Relaxed structures: Pnma BeAl2O4(100) on Pnma GeSe(100)

2 cells of BeAl2O4(100) on 3 of GeSe(100), with [001] along [001]; the film is strained by +4.0% and +3.5% in the plane and −1.7% along its normal. The learned potential PET-MAD placed the film on the substrate, for up to three pairs of terminations. DFT then relaxed up to 6 Å on each side of the interface, with the rest of the substrate held and the rest of the film rigid, and the same atoms of each slab alone.

The interface (32 Al, 16 Be, 30 Ge, 64 O and 30 Se atoms), relaxed in r2SCAN+rVV10:
172
Lattice="0 4.5711 0 -11.3563 0 0 0 0 57.6" pbc="T T F"
Ge -8.523 2.819 6.796
Ge -4.737 2.819 6.796
Ge -0.952 2.819 6.796
Se -10.413 4.536 7.008
Se -6.628 4.536 7.008
Se -2.842 4.536 7.008
Se -8.519 2.262 9.269
Se -4.734 2.262 9.269
Se -0.948 2.262 9.269
Ge -10.412 0.552 9.485
Ge -6.627 0.552 9.485
Ge -2.841 0.552 9.485
Ge -8.517 4.04 12.312
Ge -4.732 4.04 12.312
Ge -0.946 4.04 12.312
Se -10.41 2.337 12.58
Se -6.625 2.337 12.58
Se -2.839 2.337 12.58
Se -8.517 0.052 14.809
Se -4.732 0.052 14.809
Se -0.946 0.052 14.809
Ge -10.41 1.754 15.076
Ge -6.625 1.754 15.076
Ge -2.839 1.754 15.076
Ge -8.517 2.817 17.765
Ge -4.732 2.817 17.765
Ge -0.946 2.817 17.765
Se -10.41 4.519 18.032
Se -6.625 4.519 18.032
Se -2.839 4.519 18.032
Se -8.517 2.234 20.261
Se -4.732 2.234 20.261
Se -0.946 2.234 20.261
Ge -10.41 0.531 20.529
Ge -6.625 0.531 20.529
Ge -2.839 0.531 20.529
Ge -8.517 4.04 23.217
Ge -4.732 4.04 23.217
Ge -0.946 4.04 23.217
Se -10.41 2.337 23.485
Se -6.625 2.337 23.485
Se -2.839 2.337 23.485
Se -8.517 0.052 25.713
Se -4.732 0.052 25.713
Se -0.946 0.052 25.713
Ge -10.41 1.754 25.981
Ge -6.625 1.754 25.981
Ge -2.839 1.754 25.981
Ge -0.952 2.984 28.676
Ge -8.413 3.096 28.839
Ge -4.847 3.095 28.84
Se -10.383 0.141 28.869
Se -2.876 0.141 28.869
Se -6.63 0.169 29.222
Se -0.952 2.39 31.173
Ge -10.544 0.583 31.347
Ge -2.716 0.582 31.348
Se -8.681 2.325 31.524
Se -4.583 2.323 31.524
Ge -6.634 0.662 32.69
Al -9.46 3.176 33.663
Al -3.811 3.175 33.664
O -10.911 4.028 34.07
O -2.36 4.028 34.07
O -7.973 4.095 34.056
O -5.297 4.094 34.057
O -6.636 1.705 34.589
Be -0.957 3.312 34.574
Be -6.635 3.318 34.675
O -9.447 1.84 34.843
O -3.825 1.84 34.843
O -0.957 1.756 34.769
Al -10.951 0.743 35.442
Al -2.32 0.743 35.441
Al -8.049 0.742 35.523
Al -5.223 0.742 35.525
O -6.636 4.153 36.129
O -0.958 4.161 36.138
O -9.459 4.333 36.344
O -3.812 4.333 36.344
Be -9.475 2.719 36.409
Be -3.797 2.719 36.409
O -10.759 1.912 37.009
O -8.126 1.935 36.971
O -5.146 1.938 36.971
O -2.513 1.91 37.009
Al -0.959 2.968 37.541
Al -6.638 2.99 37.592
Al -9.507 0.678 38.025
Al -3.754 0.676 38.026
O -10.993 4.201 38.61
O -7.954 4.193 38.609
O -5.315 4.201 38.61
O -2.276 4.193 38.609
Be -6.626 0.425 39.249
Be -0.948 0.425 39.249
O -6.633 2.049 39.272
O -0.955 2.049 39.272
O -9.467 1.84 39.475
O -3.789 1.84 39.475
Al -10.891 3.014 40.105
Al -8.052 3.015 40.107
Al -5.213 3.014 40.105
Al -2.374 3.015 40.107
O -6.637 4.189 40.737
O -0.959 4.189 40.737
O -9.476 3.982 40.94
O -3.798 3.982 40.94
Be -9.481 1.033 40.962
Be -3.803 1.033 40.962
O -10.793 1.828 41.599
O -8.151 1.834 41.602
O -5.115 1.828 41.599
O -2.473 1.834 41.602
Al -6.631 0.772 42.186
Al -0.953 0.772 42.186
Al -9.471 3.059 42.635
Al -3.793 3.059 42.635
O -10.987 4.119 43.221
O -7.952 4.113 43.219
O -5.309 4.119 43.221
O -2.273 4.113 43.219
O -6.635 1.697 43.88
O -0.957 1.697 43.88
Be -6.641 3.319 43.859
Be -0.963 3.319 43.859
O -9.475 1.903 44.082
O -3.796 1.903 44.082
Al -10.889 0.73 44.714
Al -8.05 0.729 44.715
Al -5.211 0.73 44.714
Al -2.372 0.729 44.715
O -6.624 4.127 45.347
O -0.946 4.127 45.347
O -9.469 4.334 45.549
O -3.791 4.334 45.549
Be -9.463 2.711 45.571
Be -3.785 2.711 45.571
O -10.791 1.908 46.213
O -8.153 1.914 46.211
O -5.112 1.908 46.213
O -2.475 1.914 46.211
Al -6.628 2.964 46.793
Al -0.95 2.964 46.793
Al -9.473 0.705 47.26
Al -3.795 0.705 47.26
O -11.013 4.195 47.784
O -7.928 4.195 47.78
O -5.335 4.195 47.784
O -2.25 4.195 47.78
Be -6.633 0.427 48.276
Be -0.954 0.427 48.276
O -6.632 2.011 48.541
O -0.954 2.011 48.541
O -9.473 1.915 48.67
O -3.795 1.915 48.67
Al -10.809 3.09 49.356
Al -8.133 3.09 49.354
Al -5.131 3.09 49.356
Al -2.455 3.09 49.354
O -9.471 4.124 50.011
O -6.633 4.109 49.965
O -3.793 4.124 50.011
O -0.955 4.109 49.965
Be -9.471 1.095 50.256
Be -3.793 1.095 50.256
Al -6.632 1.085 50.712
Al -0.954 1.085 50.712
O -10.806 1.845 50.8
O -8.135 1.845 50.8
O -5.128 1.845 50.8
O -2.457 1.845 50.8

The strained slab of Pnma BeAl2O4(100) alone (32 Al, 16 Be and 64 O atoms), relaxed in r2SCAN+rVV10:
112
Lattice="0 4.5711 0 -11.3563 0 0 0 0 30.24" pbc="T T F"
O -10.977 4.142 6.732
O -7.973 4.141 6.731
O -5.299 4.142 6.732
O -2.295 4.141 6.731
Al -9.475 3.391 6.841
Al -3.797 3.391 6.84
Be -6.636 3.393 7.266
Be -0.958 3.393 7.266
O -6.636 1.851 7.518
O -0.958 1.851 7.518
O -9.475 1.834 7.571
O -3.797 1.834 7.571
Al -10.98 0.816 8.169
Al -7.97 0.816 8.168
Al -5.302 0.816 8.17
Al -2.292 0.816 8.168
O -6.636 4.213 8.861
O -0.958 4.213 8.861
O -9.475 4.298 8.981
O -3.797 4.298 8.981
Be -9.475 2.715 9.257
Be -3.797 2.715 9.256
O -10.772 1.915 9.748
O -8.178 1.913 9.747
O -5.094 1.915 9.748
O -2.5 1.913 9.747
Al -6.638 3 10.266
Al -0.96 3 10.266
Al -9.471 0.684 10.738
Al -3.793 0.684 10.738
O -10.994 4.207 11.32
O -7.956 4.199 11.318
O -5.316 4.207 11.32
O -2.277 4.199 11.318
Be -6.627 0.431 11.959
Be -0.949 0.431 11.959
O -6.634 2.055 11.982
O -0.956 2.055 11.982
O -9.469 1.847 12.184
O -3.79 1.847 12.184
Al -10.892 3.021 12.815
Al -8.054 3.022 12.817
Al -5.214 3.021 12.815
Al -2.376 3.022 12.817
O -6.638 4.195 13.447
O -0.96 4.195 13.447
O -9.478 3.988 13.649
O -3.8 3.988 13.649
Be -9.483 1.039 13.672
Be -3.804 1.039 13.672
O -10.794 1.834 14.308
O -8.152 1.84 14.311
O -5.116 1.834 14.308
O -2.474 1.84 14.311
Al -6.633 0.778 14.896
Al -0.954 0.778 14.896
Al -9.472 3.065 15.344
Al -3.794 3.065 15.344
O -10.988 4.125 15.93
O -7.953 4.12 15.929
O -5.31 4.125 15.93
O -2.275 4.12 15.929
O -6.636 1.703 16.589
O -0.958 1.703 16.589
Be -6.642 3.325 16.568
Be -0.964 3.325 16.568
O -9.476 1.909 16.791
O -3.798 1.909 16.791
Al -10.891 0.736 17.424
Al -8.051 0.735 17.424
Al -5.213 0.736 17.424
Al -2.373 0.735 17.424
O -6.625 4.133 18.056
O -0.947 4.133 18.056
Be -9.464 2.717 18.281
Be -3.786 2.717 18.281
O -9.47 4.34 18.258
O -3.792 4.34 18.258
O -10.792 1.914 18.922
O -8.155 1.92 18.92
O -5.114 1.914 18.922
O -2.477 1.92 18.92
Al -6.629 2.97 19.502
Al -0.951 2.97 19.502
Al -9.474 0.711 19.97
Al -3.796 0.711 19.97
O -11.014 4.201 20.493
O -7.929 4.201 20.489
O -5.336 4.201 20.493
O -2.251 4.201 20.489
Be -6.634 0.433 20.985
Be -0.956 0.433 20.985
O -6.633 2.017 21.251
O -0.955 2.017 21.251
O -9.474 1.921 21.38
O -3.796 1.921 21.38
Al -10.81 3.096 22.066
Al -8.135 3.096 22.063
Al -5.132 3.096 22.066
Al -2.457 3.096 22.063
O -9.472 4.13 22.721
O -6.634 4.115 22.675
O -3.794 4.13 22.721
O -0.956 4.115 22.675
Be -9.473 1.102 22.965
Be -3.794 1.102 22.965
Al -6.633 1.091 23.421
Al -0.955 1.091 23.421
O -10.807 1.851 23.51
O -8.137 1.851 23.509
O -5.129 1.851 23.51
O -2.459 1.851 23.509
